Relaxed structures from a DFT study of W at the Σ9 (114)[1-10] symmetric tilt grain boundary in fcc Rh

They can include metastable forms and reference structures, such as a clean host or a free molecule. Learned potentials proposed many of the starting structures, and made any amorphous part.

A periodic cell (Rh215W), relaxed in r2SCAN with the first 32 atoms held:
216
Lattice="10.7498 0 0 5.3749 11.4019 0 0 0 24.5042" pbc="T T T"
Rh 3.359 2.843 0.064
Rh 6.047 2.843 0.064
Rh 8.734 2.843 0.064
Rh 11.422 2.843 0.064
Rh 6.047 10.683 0.658
Rh 8.734 10.683 0.658
Rh 11.422 10.683 0.658
Rh 14.109 10.683 0.658
Rh 3.359 6.33 1.08
Rh 6.047 6.33 1.08
Rh 8.734 6.33 1.08
Rh 11.422 6.33 1.08
Rh 2.016 1.375 1.727
Rh 4.703 1.375 1.727
Rh 7.39 1.375 1.727
Rh 10.078 1.375 1.727
Rh 3.359 7.076 22.777
Rh 6.047 7.076 22.777
Rh 8.734 7.076 22.777
Rh 11.422 7.076 22.777
Rh 2.016 0.629 23.424
Rh 4.703 0.629 23.424
Rh 7.39 0.629 23.424
Rh 10.078 0.629 23.424
Rh 4.703 4.982 23.847
Rh 7.39 4.982 23.847
Rh 10.078 4.982 23.847
Rh 12.766 4.982 23.847
Rh 4.703 8.544 24.44
Rh 7.39 8.544 24.44
Rh 10.078 8.544 24.44
Rh 12.766 8.544 24.44
Rh 2.014 4.125 2.221
Rh 4.703 4.123 2.22
Rh 7.389 4.122 2.225
Rh 10.076 4.123 2.22
Rh 6.046 8.626 2.237
Rh 8.733 8.626 2.238
Rh 11.422 8.625 2.239
Rh 14.106 8.625 2.239
Rh 6.047 11.063 3.2
Rh 8.735 11.063 3.2
Rh 11.423 11.061 3.202
Rh 14.108 11.061 3.202
Rh 4.701 6.622 3.372
Rh 7.391 6.622 3.372
Rh 10.08 6.622 3.372
Rh 12.765 6.62 3.378
Rh 3.358 2.266 3.839
Rh 6.046 2.267 3.847
Rh 8.734 2.266 3.847
Rh 11.423 2.266 3.839
Rh 4.713 9.158 4.428
Rh 7.39 9.165 4.445
Rh 10.068 9.158 4.429
Rh 12.765 9.166 4.449
Rh 3.359 4.726 4.647
Rh 6.048 4.728 4.648
Rh 8.732 4.728 4.648
Rh 11.42 4.726 4.647
Rh 2.016 0.378 5.334
Rh 4.707 0.382 5.333
Rh 7.391 0.383 5.328
Rh 10.074 0.382 5.333
Rh 6.046 7.226 5.627
Rh 8.735 7.226 5.627
Rh 11.424 7.229 5.631
Rh 14.107 7.229 5.63
Rh 2.015 2.844 6.121
Rh 7.39 2.849 6.131
Rh 4.694 2.869 6.103
Rh 10.086 2.869 6.103
Rh 6.043 9.883 6.628
Rh 8.738 9.883 6.628
Rh 11.436 9.89 6.642
Rh 14.095 9.89 6.642
Rh 4.703 5.326 6.924
Rh 7.39 5.321 6.927
Rh 10.078 5.326 6.924
Rh 12.765 5.304 6.918
Rh 0.667 0.973 7.601
Rh 3.366 0.973 7.601
Rh 6.062 0.965 7.631
Rh 8.721 0.965 7.63
Rh 4.703 7.937 7.805
Rh 7.391 7.946 7.81
Rh 10.078 7.938 7.805
Rh 12.766 7.947 7.818
Rh 3.364 3.426 8.403
Rh 6.047 3.438 8.406
Rh 8.734 3.438 8.407
Rh 11.417 3.426 8.403
Rh 7.39 10.479 8.884
Rh 10.099 10.478 8.886
W 12.766 10.484 8.916
Rh 15.432 10.478 8.886
Rh 3.356 6.032 9.049
Rh 11.424 6.032 9.049
Rh 6.044 6.046 9.055
Rh 8.736 6.046 9.055
Rh 7.391 1.528 10.006
Rh 2.017 1.561 10.017
Rh 4.699 1.591 10.032
Rh 10.083 1.591 10.032
Rh 6.05 8.48 10.013
Rh 8.733 8.48 10.013
Rh 11.409 8.47 10.004
Rh 14.124 8.469 10.003
Rh 4.707 4.324 10.524
Rh 7.391 4.344 10.533
Rh 10.074 4.324 10.524
Rh 12.765 4.316 10.519
Rh 11.425 10.744 11.187
Rh 14.105 10.743 11.187
Rh 6.046 10.77 11.179
Rh 8.735 10.77 11.18
Rh 3.354 6.399 11.597
Rh 6.043 6.419 11.597
Rh 8.737 6.419 11.597
Rh 11.426 6.399 11.597
Rh 3.359 2.861 12.19
Rh 6.052 2.852 12.183
Rh 8.727 2.852 12.183
Rh 11.42 2.861 12.19
Rh 4.695 8.548 12.319
Rh 10.084 8.548 12.319
Rh 12.764 8.542 12.32
Rh 7.39 8.556 12.317
Rh 2.014 0.724 12.911
Rh 4.699 0.729 12.912
Rh 7.39 0.714 12.918
Rh 10.08 0.729 12.912
Rh 4.703 5.075 13.336
Rh 7.39 5.069 13.331
Rh 10.077 5.075 13.336
Rh 12.765 5.073 13.353
Rh 6.045 10.03 13.974
Rh 8.735 10.03 13.974
Rh 11.421 10.024 13.979
Rh 14.108 10.024 13.979
Rh 2.015 2.777 14.494
Rh 4.704 2.783 14.496
Rh 7.39 2.779 14.492
Rh 10.077 2.783 14.496
Rh 6.049 7.282 14.478
Rh 8.733 7.282 14.478
Rh 11.421 7.282 14.481
Rh 14.11 7.281 14.481
Rh 2.015 0.339 15.449
Rh 4.704 0.341 15.449
Rh 10.077 0.341 15.449
Rh 7.39 0.337 15.453
Rh 3.359 4.782 15.63
Rh 6.047 4.78 15.628
Rh 8.734 4.78 15.628
Rh 11.422 4.782 15.63
Rh 4.705 9.136 16.095
Rh 7.391 9.135 16.094
Rh 10.077 9.136 16.095
Rh 12.766 9.133 16.104
Rh 3.36 2.236 16.696
Rh 6.047 2.237 16.697
Rh 8.733 2.236 16.697
Rh 11.421 2.236 16.696
Rh 4.703 6.678 16.904
Rh 7.389 6.677 16.904
Rh 10.076 6.678 16.904
Rh 12.764 6.677 16.908
Rh 6.046 11.023 17.579
Rh 8.733 11.023 17.579
Rh 11.42 11.023 17.58
Rh 14.109 11.023 17.58
Rh 2.016 4.177 17.881
Rh 4.704 4.178 17.88
Rh 7.391 4.178 17.88
Rh 10.077 4.178 17.88
Rh 6.047 8.552 18.378
Rh 8.733 8.552 18.379
Rh 11.42 8.552 18.379
Rh 14.109 8.552 18.379
Rh 2.015 1.523 18.878
Rh 4.702 1.523 18.88
Rh 7.39 1.522 18.88
Rh 10.077 1.523 18.88
Rh 3.36 6.08 19.178
Rh 6.047 6.08 19.178
Rh 8.734 6.08 19.178
Rh 11.421 6.08 19.178
Rh 7.391 10.426 19.854
Rh 10.078 10.426 19.855
Rh 12.766 10.426 19.854
Rh 15.453 10.426 19.855
Rh 3.359 3.464 20.061
Rh 6.047 3.463 20.062
Rh 8.733 3.463 20.062
Rh 11.421 3.464 20.061
Rh 4.702 7.968 20.66
Rh 7.389 7.969 20.661
Rh 10.076 7.968 20.66
Rh 12.764 7.968 20.661
Rh 0.671 0.92 21.131
Rh 3.359 0.92 21.131
Rh 6.046 0.919 21.131
Rh 8.733 0.919 21.132
Rh 4.703 5.361 21.308
Rh 7.39 5.361 21.308
Rh 10.077 5.361 21.308
Rh 12.765 5.361 21.308
Rh 2.015 2.923 22.265
Rh 4.702 2.923 22.265
Rh 7.39 2.923 22.265
Rh 10.077 2.923 22.265
Rh 6.045 9.823 22.282
Rh 8.734 9.823 22.282
Rh 11.42 9.822 22.282
Rh 14.108 9.822 22.282

A periodic cell (Rh215W), relaxed in r2SCAN with the first 32 atoms held:
216
Lattice="10.7498 0 0 5.3749 11.4019 0 0 0 24.5042" pbc="T T T"
Rh 3.359 2.843 0.064
Rh 6.047 2.843 0.064
Rh 8.734 2.843 0.064
Rh 11.422 2.843 0.064
Rh 6.047 10.683 0.658
Rh 8.734 10.683 0.658
Rh 11.422 10.683 0.658
Rh 14.109 10.683 0.658
Rh 3.359 6.33 1.08
Rh 6.047 6.33 1.08
Rh 8.734 6.33 1.08
Rh 11.422 6.33 1.08
Rh 2.016 1.375 1.727
Rh 4.703 1.375 1.727
Rh 7.39 1.375 1.727
Rh 10.078 1.375 1.727
Rh 3.359 7.076 22.777
Rh 6.047 7.076 22.777
Rh 8.734 7.076 22.777
Rh 11.422 7.076 22.777
Rh 2.016 0.629 23.424
Rh 4.703 0.629 23.424
Rh 7.39 0.629 23.424
Rh 10.078 0.629 23.424
Rh 4.703 4.982 23.847
Rh 7.39 4.982 23.847
Rh 10.078 4.982 23.847
Rh 12.766 4.982 23.847
Rh 4.703 8.544 24.44
Rh 7.39 8.544 24.44
Rh 10.078 8.544 24.44
Rh 12.766 8.544 24.44
Rh 2.014 4.12 2.223
Rh 4.702 4.117 2.223
Rh 7.388 4.117 2.223
Rh 10.076 4.121 2.222
Rh 6.046 8.623 2.247
Rh 8.732 8.623 2.239
Rh 11.421 8.622 2.239
Rh 14.109 8.623 2.239
Rh 6.047 11.062 3.2
Rh 8.735 11.06 3.2
Rh 11.422 11.059 3.199
Rh 14.109 11.06 3.2
Rh 4.703 6.616 3.372
Rh 7.391 6.616 3.373
Rh 10.079 6.619 3.373
Rh 12.765 6.619 3.373
Rh 3.359 2.26 3.844
Rh 6.047 2.259 3.846
Rh 8.735 2.26 3.843
Rh 11.422 2.263 3.841
Rh 4.702 9.161 4.442
Rh 7.39 9.162 4.442
Rh 10.079 9.16 4.444
Rh 12.764 9.16 4.443
Rh 3.36 4.718 4.644
Rh 6.046 4.718 4.648
Rh 8.732 4.718 4.644
Rh 11.421 4.721 4.644
Rh 2.015 0.373 5.334
Rh 4.702 0.367 5.335
Rh 7.392 0.368 5.335
Rh 10.079 0.373 5.334
Rh 6.047 7.216 5.625
Rh 8.733 7.219 5.625
Rh 11.422 7.219 5.632
Rh 14.11 7.219 5.625
Rh 2.014 2.842 6.121
Rh 4.703 2.839 6.13
Rh 7.39 2.839 6.13
Rh 10.079 2.842 6.121
Rh 6.047 9.868 6.63
Rh 8.724 9.862 6.614
Rh 11.422 9.871 6.634
Rh 14.119 9.863 6.614
Rh 4.704 5.312 6.92
Rh 7.389 5.312 6.92
Rh 10.076 5.315 6.912
Rh 12.767 5.315 6.912
Rh 0.673 0.969 7.617
Rh 3.361 0.967 7.61
Rh 6.048 0.965 7.601
Rh 8.734 0.967 7.61
Rh 4.701 7.928 7.809
Rh 7.393 7.928 7.81
Rh 10.085 7.933 7.818
Rh 12.759 7.933 7.818
Rh 3.356 3.438 8.388
Rh 6.047 3.41 8.419
Rh 8.737 3.437 8.388
Rh 11.422 3.419 8.398
Rh 7.396 10.47 8.883
Rh 10.09 10.491 8.912
Rh 12.754 10.491 8.912
Rh 15.448 10.471 8.882
Rh 3.358 6.028 9.044
Rh 6.046 6.024 9.049
Rh 8.735 6.028 9.044
Rh 11.421 5.998 9.033
Rh 2.019 1.567 10.035
Rh 10.076 1.567 10.035
Rh 6.048 8.467 10.012
Rh 8.737 8.461 10.01
Rh 11.422 8.499 10.037
Rh 14.108 8.46 10.01
Rh 4.708 1.536 10.102
Rh 7.387 1.536 10.102
Rh 4.702 4.305 10.516
Rh 7.392 4.305 10.516
Rh 10.079 4.311 10.516
Rh 12.764 4.31 10.516
Rh 6.047 10.748 11.183
Rh 8.745 10.743 11.185
Rh 14.098 10.742 11.186
W 11.421 10.782 11.2
Rh 3.361 6.402 11.574
Rh 6.047 6.408 11.584
Rh 8.732 6.402 11.574
Rh 11.421 6.405 11.58
Rh 3.355 2.881 12.208
Rh 6.046 2.881 12.212
Rh 8.737 2.881 12.208
Rh 11.421 2.873 12.2
Rh 4.704 8.538 12.327
Rh 7.388 8.539 12.326
Rh 10.078 8.544 12.323
Rh 12.764 8.544 12.324
Rh 2.009 0.732 12.895
Rh 4.676 0.734 12.899
Rh 7.416 0.734 12.898
Rh 10.083 0.732 12.895
Rh 4.703 5.096 13.344
Rh 7.39 5.096 13.344
Rh 10.078 5.095 13.342
Rh 12.766 5.096 13.341
Rh 11.421 10.081 13.93
Rh 6.046 10.042 13.968
Rh 8.733 10.04 13.972
Rh 14.109 10.04 13.972
Rh 2.017 2.795 14.498
Rh 4.708 2.805 14.51
Rh 7.386 2.805 14.51
Rh 10.077 2.795 14.498
Rh 6.048 7.298 14.484
Rh 8.735 7.29 14.502
Rh 11.423 7.31 14.473
Rh 14.11 7.29 14.504
Rh 2.016 0.354 15.443
Rh 10.078 0.354 15.443
Rh 4.705 0.356 15.451
Rh 7.389 0.357 15.451
Rh 3.358 4.794 15.633
Rh 6.047 4.811 15.642
Rh 8.735 4.795 15.633
Rh 11.422 4.796 15.631
Rh 4.703 9.149 16.092
Rh 7.393 9.149 16.092
Rh 10.081 9.146 16.086
Rh 12.764 9.146 16.086
Rh 3.358 2.245 16.699
Rh 6.047 2.246 16.701
Rh 8.736 2.245 16.699
Rh 11.422 2.245 16.699
Rh 4.702 6.69 16.911
Rh 7.39 6.69 16.912
Rh 10.078 6.69 16.907
Rh 12.763 6.691 16.907
Rh 6.046 11.034 17.575
Rh 8.734 11.031 17.576
Rh 11.421 11.03 17.581
Rh 14.108 11.031 17.575
Rh 2.015 4.187 17.883
Rh 4.702 4.187 17.884
Rh 7.392 4.187 17.884
Rh 10.079 4.187 17.883
Rh 6.047 8.563 18.378
Rh 8.733 8.561 18.38
Rh 11.421 8.562 18.378
Rh 14.11 8.561 18.38
Rh 2.015 1.528 18.881
Rh 4.702 1.529 18.881
Rh 7.39 1.529 18.881
Rh 10.077 1.529 18.881
Rh 3.359 6.088 19.182
Rh 6.047 6.088 19.18
Rh 8.735 6.087 19.182
Rh 11.422 6.089 19.18
Rh 7.391 10.433 19.851
Rh 10.078 10.432 19.853
Rh 12.766 10.432 19.853
Rh 15.453 10.433 19.851
Rh 3.358 3.468 20.063
Rh 6.046 3.469 20.062
Rh 8.734 3.468 20.063
Rh 11.421 3.469 20.062
Rh 4.701 7.974 20.659
Rh 7.39 7.974 20.659
Rh 10.077 7.973 20.661
Rh 12.764 7.973 20.661
Rh 0.671 0.923 21.133
Rh 3.358 0.923 21.133
Rh 6.046 0.924 21.132
Rh 8.734 0.923 21.133
Rh 4.702 5.364 21.308
Rh 7.391 5.364 21.308
Rh 10.078 5.364 21.309
Rh 12.764 5.364 21.309
Rh 2.015 2.925 22.266
Rh 4.702 2.925 22.266
Rh 7.39 2.925 22.266
Rh 10.078 2.925 22.266
Rh 6.046 9.823 22.282
Rh 8.734 9.825 22.278
Rh 11.42 9.825 22.282
Rh 14.108 9.826 22.279

A periodic cell (Rh215W), relaxed in r2SCAN with the first 32 atoms held:
216
Lattice="10.7498 0 0 5.3749 11.4019 0 0 0 24.5042" pbc="T T T"
Rh 3.359 2.843 0.064
Rh 6.047 2.843 0.064
Rh 8.734 2.843 0.064
Rh 11.422 2.843 0.064
Rh 6.047 10.683 0.658
Rh 8.734 10.683 0.658
Rh 11.422 10.683 0.658
Rh 14.109 10.683 0.658
Rh 3.359 6.33 1.08
Rh 6.047 6.33 1.08
Rh 8.734 6.33 1.08
Rh 11.422 6.33 1.08
Rh 2.016 1.375 1.727
Rh 4.703 1.375 1.727
Rh 7.39 1.375 1.727
Rh 10.078 1.375 1.727
Rh 3.359 7.076 22.777
Rh 6.047 7.076 22.777
Rh 8.734 7.076 22.777
Rh 11.422 7.076 22.777
Rh 2.016 0.629 23.424
Rh 4.703 0.629 23.424
Rh 7.39 0.629 23.424
Rh 10.078 0.629 23.424
Rh 4.703 4.982 23.847
Rh 7.39 4.982 23.847
Rh 10.078 4.982 23.847
Rh 12.766 4.982 23.847
Rh 4.703 8.544 24.44
Rh 7.39 8.544 24.44
Rh 10.078 8.544 24.44
Rh 12.766 8.544 24.44
Rh 2.014 4.119 2.226
Rh 4.702 4.121 2.227
Rh 7.389 4.123 2.217
Rh 10.076 4.121 2.228
Rh 6.046 8.623 2.24
Rh 8.733 8.623 2.24
Rh 11.42 8.623 2.239
Rh 14.108 8.622 2.24
Rh 6.048 11.061 3.197
Rh 8.733 11.061 3.197
Rh 11.419 11.062 3.193
Rh 14.111 11.062 3.193
Rh 4.702 6.62 3.373
Rh 7.39 6.621 3.371
Rh 10.079 6.62 3.373
Rh 12.765 6.62 3.374
Rh 3.36 2.264 3.85
Rh 6.048 2.269 3.844
Rh 8.733 2.269 3.843
Rh 11.421 2.264 3.849
Rh 4.703 9.167 4.443
Rh 7.39 9.164 4.449
Rh 10.077 9.167 4.443
Rh 12.765 9.166 4.442
Rh 6.046 4.723 4.648
Rh 8.733 4.724 4.648
Rh 3.359 4.723 4.656
Rh 11.42 4.723 4.656
Rh 2.016 0.378 5.333
Rh 4.712 0.376 5.312
Rh 7.391 0.378 5.325
Rh 10.069 0.377 5.312
Rh 6.047 7.227 5.622
Rh 8.734 7.227 5.622
Rh 11.423 7.227 5.626
Rh 14.107 7.227 5.626
Rh 4.7 2.847 6.139
Rh 10.08 2.847 6.138
Rh 2.015 2.85 6.127
Rh 7.39 2.851 6.133
Rh 6.049 9.882 6.632
Rh 8.731 9.882 6.632
Rh 11.422 9.878 6.625
Rh 14.108 9.878 6.625
Rh 4.711 5.337 6.913
Rh 7.39 5.322 6.921
Rh 10.069 5.337 6.913
Rh 12.765 5.318 6.927
Rh 0.679 0.976 7.622
Rh 3.353 0.976 7.622
Rh 6.047 0.977 7.598
Rh 8.736 0.977 7.599
Rh 4.705 7.941 7.811
Rh 7.39 7.923 7.803
Rh 10.076 7.941 7.812
Rh 12.765 7.935 7.813
Rh 3.351 3.42 8.422
Rh 6.044 3.436 8.409
Rh 8.736 3.436 8.409
Rh 11.428 3.42 8.422
Rh 7.39 10.509 8.894
Rh 10.086 10.473 8.875
Rh 12.765 10.489 8.885
Rh 15.444 10.473 8.875
Rh 3.361 6.037 9.05
Rh 6.046 6.041 9.055
Rh 8.734 6.041 9.054
Rh 11.419 6.038 9.05
W 2.016 1.593 10.027
Rh 4.632 1.575 10.03
Rh 7.391 1.577 10.041
Rh 10.15 1.576 10.03
Rh 6.048 8.485 10.016
Rh 8.734 8.485 10.016
Rh 11.42 8.477 10.02
Rh 14.112 8.476 10.02
Rh 4.707 4.331 10.535
Rh 7.39 4.315 10.522
Rh 10.074 4.331 10.535
Rh 12.765 4.307 10.502
Rh 6.045 10.803 11.156
Rh 8.736 10.803 11.156
Rh 11.419 10.765 11.181
Rh 14.111 10.765 11.181
Rh 3.359 6.406 11.594
Rh 6.051 6.419 11.594
Rh 8.729 6.418 11.594
Rh 11.421 6.406 11.594
Rh 3.352 2.852 12.177
Rh 6.047 2.86 12.195
Rh 8.732 2.86 12.196
Rh 11.427 2.852 12.178
Rh 4.694 8.532 12.332
Rh 10.085 8.531 12.332
Rh 12.764 8.546 12.322
Rh 7.389 8.562 12.314
Rh 2.014 0.711 12.895
Rh 4.707 0.718 12.918
Rh 7.389 0.719 12.909
Rh 10.072 0.717 12.918
Rh 4.709 5.079 13.338
Rh 7.39 5.079 13.339
Rh 10.072 5.079 13.338
Rh 12.765 5.058 13.324
Rh 6.045 10.033 13.968
Rh 8.734 10.034 13.968
Rh 11.42 10.027 13.979
Rh 14.108 10.027 13.978
Rh 2.015 2.772 14.493
Rh 4.705 2.78 14.498
Rh 7.39 2.779 14.495
Rh 10.075 2.78 14.498
Rh 6.048 7.286 14.487
Rh 8.733 7.286 14.488
Rh 11.422 7.277 14.485
Rh 14.109 7.277 14.485
Rh 2.015 0.337 15.463
Rh 4.702 0.339 15.453
Rh 7.39 0.34 15.45
Rh 10.078 0.339 15.453
Rh 3.358 4.778 15.626
Rh 6.048 4.781 15.63
Rh 8.733 4.781 15.63
Rh 11.423 4.778 15.625
Rh 4.704 9.136 16.097
Rh 7.391 9.135 16.089
Rh 10.078 9.136 16.097
Rh 12.766 9.135 16.095
Rh 3.358 2.236 16.696
Rh 6.047 2.236 16.7
Rh 8.733 2.236 16.7
Rh 11.423 2.236 16.696
Rh 4.701 6.676 16.904
Rh 7.389 6.677 16.906
Rh 10.077 6.676 16.904
Rh 12.764 6.676 16.9
Rh 6.045 11.022 17.583
Rh 8.734 11.021 17.583
Rh 11.421 11.023 17.581
Rh 14.107 11.023 17.581
Rh 2.015 4.177 17.88
Rh 4.703 4.177 17.88
Rh 7.39 4.178 17.882
Rh 10.078 4.177 17.88
Rh 6.047 8.55 18.378
Rh 8.733 8.55 18.378
Rh 11.421 8.551 18.379
Rh 14.108 8.551 18.379
Rh 2.015 1.522 18.88
Rh 4.702 1.522 18.881
Rh 7.39 1.525 18.878
Rh 10.077 1.522 18.881
Rh 3.359 6.079 19.177
Rh 6.046 6.08 19.179
Rh 8.734 6.079 19.179
Rh 11.421 6.08 19.177
Rh 7.391 10.425 19.855
Rh 10.078 10.425 19.853
Rh 12.766 10.426 19.855
Rh 15.453 10.425 19.853
Rh 3.358 3.464 20.062
Rh 6.045 3.464 20.062
Rh 8.734 3.464 20.062
Rh 11.421 3.464 20.062
Rh 4.702 7.968 20.66
Rh 7.389 7.967 20.661
Rh 10.076 7.968 20.66
Rh 12.764 7.968 20.659
Rh 0.671 0.919 21.132
Rh 3.359 0.919 21.132
Rh 6.046 0.919 21.132
Rh 8.733 0.919 21.132
Rh 4.702 5.361 21.308
Rh 7.39 5.36 21.308
Rh 10.077 5.361 21.308
Rh 12.765 5.361 21.307
Rh 2.015 2.923 22.265
Rh 4.702 2.923 22.265
Rh 7.39 2.923 22.265
Rh 10.077 2.923 22.265
Rh 6.046 9.822 22.281
Rh 8.733 9.822 22.281
Rh 11.421 9.822 22.281
Rh 14.108 9.822 22.282

A periodic cell (Rh215W), relaxed in r2SCAN with the first 32 atoms held:
216
Lattice="10.7498 0 0 5.3749 11.4019 0 0 0 24.5042" pbc="T T T"
Rh 3.359 2.843 0.064
Rh 6.047 2.843 0.064
Rh 8.734 2.843 0.064
Rh 11.422 2.843 0.064
Rh 6.047 10.683 0.658
Rh 8.734 10.683 0.658
Rh 11.422 10.683 0.658
Rh 14.109 10.683 0.658
Rh 3.359 6.33 1.08
Rh 6.047 6.33 1.08
Rh 8.734 6.33 1.08
Rh 11.422 6.33 1.08
Rh 2.016 1.375 1.727
Rh 4.703 1.375 1.727
Rh 7.39 1.375 1.727
Rh 10.078 1.375 1.727
Rh 3.359 7.076 22.777
Rh 6.047 7.076 22.777
Rh 8.734 7.076 22.777
Rh 11.422 7.076 22.777
Rh 2.016 0.629 23.424
Rh 4.703 0.629 23.424
Rh 7.39 0.629 23.424
Rh 10.078 0.629 23.424
Rh 4.703 4.982 23.847
Rh 7.39 4.982 23.847
Rh 10.078 4.982 23.847
Rh 12.766 4.982 23.847
Rh 4.703 8.544 24.44
Rh 7.39 8.544 24.44
Rh 10.078 8.544 24.44
Rh 12.766 8.544 24.44
Rh 2.014 4.122 2.224
Rh 4.702 4.122 2.224
Rh 7.39 4.122 2.224
Rh 10.077 4.122 2.224
Rh 6.046 8.625 2.241
Rh 8.733 8.625 2.24
Rh 11.42 8.625 2.24
Rh 14.108 8.625 2.24
Rh 6.047 11.061 3.198
Rh 8.733 11.062 3.199
Rh 11.422 11.063 3.201
Rh 14.111 11.062 3.198
Rh 4.702 6.622 3.373
Rh 7.391 6.622 3.373
Rh 10.078 6.622 3.373
Rh 12.765 6.622 3.373
Rh 3.36 2.269 3.842
Rh 6.047 2.269 3.842
Rh 8.734 2.269 3.842
Rh 11.422 2.267 3.844
Rh 4.703 9.167 4.446
Rh 7.389 9.166 4.446
Rh 10.077 9.165 4.444
Rh 12.765 9.165 4.444
Rh 6.046 4.726 4.648
Rh 3.359 4.725 4.65
Rh 8.734 4.725 4.65
Rh 11.421 4.726 4.653
Rh 2.014 0.38 5.328
Rh 4.705 0.379 5.324
Rh 7.389 0.379 5.325
Rh 10.08 0.38 5.327
Rh 6.047 7.222 5.624
Rh 8.735 7.224 5.625
Rh 11.422 7.224 5.626
Rh 14.109 7.224 5.626
Rh 2.016 2.85 6.129
Rh 10.077 2.85 6.129
Rh 4.704 2.852 6.125
Rh 7.39 2.852 6.126
Rh 6.047 9.877 6.636
Rh 8.732 9.882 6.627
Rh 11.421 9.882 6.627
Rh 14.111 9.882 6.627
Rh 4.705 5.32 6.924
Rh 7.388 5.32 6.924
Rh 10.075 5.322 6.928
Rh 12.768 5.322 6.928
Rh 0.673 0.98 7.612
Rh 3.363 0.976 7.583
Rh 6.047 0.979 7.597
Rh 8.732 0.976 7.583
Rh 4.704 7.939 7.807
Rh 7.39 7.939 7.806
Rh 10.079 7.942 7.808
Rh 12.765 7.942 7.808
Rh 3.36 3.432 8.412
Rh 6.047 3.43 8.417
Rh 8.734 3.432 8.411
Rh 11.422 3.439 8.4
Rh 7.39 10.495 8.886
Rh 10.075 10.491 8.879
Rh 12.768 10.491 8.879
Rh 15.453 10.495 8.886
Rh 11.421 6.045 9.05
Rh 3.372 6.058 9.043
Rh 8.722 6.058 9.043
Rh 6.047 6.035 9.055
Rh 4.702 1.581 10.031
Rh 7.393 1.58 10.03
Rh 6.048 8.472 10.009
Rh 8.736 8.482 10.012
Rh 11.423 8.491 10.008
Rh 14.109 8.482 10.012
Rh 2.013 1.587 10.1
Rh 10.083 1.587 10.098
Rh 4.694 4.321 10.531
Rh 7.401 4.321 10.531
Rh 10.095 4.313 10.532
Rh 12.749 4.313 10.531
Rh 6.047 10.74 11.176
Rh 8.741 10.762 11.186
Rh 11.422 10.787 11.174
Rh 14.102 10.763 11.185
Rh 3.361 6.422 11.588
Rh 6.046 6.413 11.591
Rh 8.732 6.422 11.588
Rh 11.421 6.436 11.577
Rh 3.347 2.862 12.201
Rh 6.047 2.861 12.194
Rh 8.746 2.861 12.201
W 11.421 2.855 12.185
Rh 4.701 8.554 12.322
Rh 7.391 8.553 12.322
Rh 10.076 8.556 12.316
Rh 12.766 8.557 12.316
Rh 1.996 0.727 12.893
Rh 4.695 0.723 12.912
Rh 7.397 0.723 12.913
Rh 10.097 0.726 12.892
Rh 10.092 5.047 13.297
Rh 12.751 5.048 13.298
Rh 4.7 5.072 13.33
Rh 7.394 5.072 13.331
Rh 6.046 10.027 13.973
Rh 8.751 10.004 13.998
Rh 11.421 10.025 13.981
Rh 14.092 10.004 13.999
Rh 11.422 7.262 14.444
Rh 1.996 2.785 14.492
Rh 4.696 2.78 14.497
Rh 7.398 2.78 14.497
Rh 10.098 2.785 14.491
Rh 6.048 7.274 14.463
Rh 8.725 7.309 14.514
Rh 14.12 7.309 14.514
Rh 2.018 0.341 15.442
Rh 4.701 0.342 15.446
Rh 7.392 0.342 15.447
Rh 10.075 0.341 15.442
Rh 3.353 4.783 15.614
Rh 6.047 4.78 15.617
Rh 8.741 4.782 15.614
Rh 11.422 4.791 15.621
Rh 4.706 9.14 16.102
Rh 7.389 9.141 16.102
Rh 10.081 9.134 16.106
Rh 12.763 9.134 16.105
Rh 3.372 2.223 16.719
Rh 6.047 2.235 16.698
Rh 8.721 2.223 16.719
Rh 11.422 2.236 16.696
Rh 4.703 6.677 16.902
Rh 7.389 6.677 16.902
Rh 10.075 6.676 16.903
Rh 12.766 6.676 16.903
Rh 6.046 11.023 17.573
Rh 8.732 11.023 17.58
Rh 11.421 11.024 17.579
Rh 14.11 11.023 17.58
Rh 2.017 4.177 17.872
Rh 4.703 4.182 17.872
Rh 7.391 4.182 17.872
Rh 10.077 4.177 17.872
Rh 6.047 8.552 18.381
Rh 8.734 8.551 18.384
Rh 11.422 8.55 18.377
Rh 14.109 8.55 18.383
Rh 2.013 1.52 18.882
Rh 4.701 1.521 18.884
Rh 7.391 1.521 18.885
Rh 10.079 1.52 18.882
Rh 3.36 6.078 19.177
Rh 6.047 6.081 19.177
Rh 8.734 6.078 19.177
Rh 11.422 6.078 19.177
Rh 7.39 10.425 19.853
Rh 10.078 10.423 19.856
Rh 12.766 10.423 19.856
Rh 15.454 10.425 19.854
Rh 3.359 3.466 20.059
Rh 6.046 3.466 20.058
Rh 8.734 3.466 20.059
Rh 11.421 3.464 20.058
Rh 4.702 7.968 20.662
Rh 7.389 7.968 20.662
Rh 10.077 7.966 20.661
Rh 12.764 7.966 20.661
Rh 0.671 0.919 21.133
Rh 3.359 0.918 21.134
Rh 6.046 0.921 21.124
Rh 8.733 0.918 21.134
Rh 4.703 5.361 21.308
Rh 7.39 5.361 21.307
Rh 10.078 5.361 21.307
Rh 12.765 5.36 21.308
Rh 2.016 2.923 22.264
Rh 4.703 2.923 22.264
Rh 7.39 2.924 22.264
Rh 10.077 2.923 22.264
Rh 6.046 9.824 22.281
Rh 8.733 9.82 22.282
Rh 11.421 9.824 22.279
Rh 14.108 9.82 22.282
